Relaxed crystal structures

CsTa3Te3 (P21/m), relaxed in r2SCAN+rVV10:
{"group": "P2_1/m", "cell": {"a": 10.271, "b": 4.72, "c": 10.274, "beta": 120.4}, "sites": [["Cs", "2e", 0.655, 0.25, 0.3176], ["Ta", "2e", 0.1341, 0.25, 0.0204], ["Ta", "2e", 0.9844, 0.25, 0.1711], ["Ta", "2e", 0.8425, 0.25, 0.8022], ["Te", "2e", 0.6693, 0.25, 0.9499], ["Te", "2e", 0.3079, 0.25, 0.361], ["Te", "2e", 0.053, 0.25, 0.6948]]}

CsTa3Te3 (P21/m), relaxed in LDA:
{"group": "P2_1/m", "cell": {"a": 10.039, "b": 4.667, "c": 10.017, "beta": 120.7}, "sites": [["Cs", "2e", 0.6551, 0.25, 0.3169], ["Ta", "2e", 0.1368, 0.25, 0.0211], ["Ta", "2e", 0.9825, 0.25, 0.1717], ["Ta", "2e", 0.8384, 0.25, 0.8], ["Te", "2e", 0.6627, 0.25, 0.9482], ["Te", "2e", 0.3117, 0.25, 0.365], ["Te", "2e", 0.0527, 0.25, 0.6922]]}

KTa3Te3 (P21/m), relaxed in r2SCAN+rVV10:
{"group": "P2_1/m", "cell": {"a": 9.644, "b": 4.723, "c": 9.716, "beta": 118.58}, "sites": [["K", "2e", 0.6437, 0.25, 0.316], ["Ta", "2e", 0.1444, 0.25, 0.0276], ["Ta", "2e", 0.9669, 0.25, 0.171], ["Ta", "2e", 0.8458, 0.25, 0.793], ["Te", "2e", 0.6437, 0.25, 0.9354], ["Te", "2e", 0.3033, 0.25, 0.3794], ["Te", "2e", 0.0823, 0.25, 0.6938]]}

RbTa3Te3 (P21/m), relaxed in r2SCAN+rVV10:
{"group": "P2_1/m", "cell": {"a": 9.913, "b": 4.726, "c": 9.961, "beta": 119.55}, "sites": [["Rb", "2e", 0.6509, 0.25, 0.3178], ["Ta", "2e", 0.1394, 0.25, 0.0239], ["Ta", "2e", 0.9758, 0.25, 0.1717], ["Ta", "2e", 0.8429, 0.25, 0.7969], ["Te", "2e", 0.655, 0.25, 0.9428], ["Te", "2e", 0.3075, 0.25, 0.371], ["Te", "2e", 0.0667, 0.25, 0.6929]]}

CsTa3Te3 (Cmcm), relaxed in r2SCAN+rVV10:
{"group": "Cmcm", "cell": {"a": 9.825, "b": 20.007, "c": 4.751}, "sites": [["Cs", "4c", 0, 0.3027, 0.25], ["Ta", "4c", 0, 0.064, 0.25], ["Ta", "8g", 0.1678, 0.9587, 0.25], ["Te", "4c", 0, 0.8423, 0.25], ["Te", "8g", 0.2997, 0.0863, 0.25]]}

CsTa3Te3 (Immm), relaxed in r2SCAN+rVV10:
{"group": "Immm", "cell": {"a": 4.08, "b": 11.583, "c": 18.127}, "sites": [["Cs", "4g", 0, 0.3117, 0], ["Ta", "4j", 0.5, 0, 0.2563], ["Ta", "8l", 0, 0.1667, 0.251], ["Te", "4i", 0, 0, 0.3664], ["Te", "8l", 0, 0.3411, 0.3598]]}
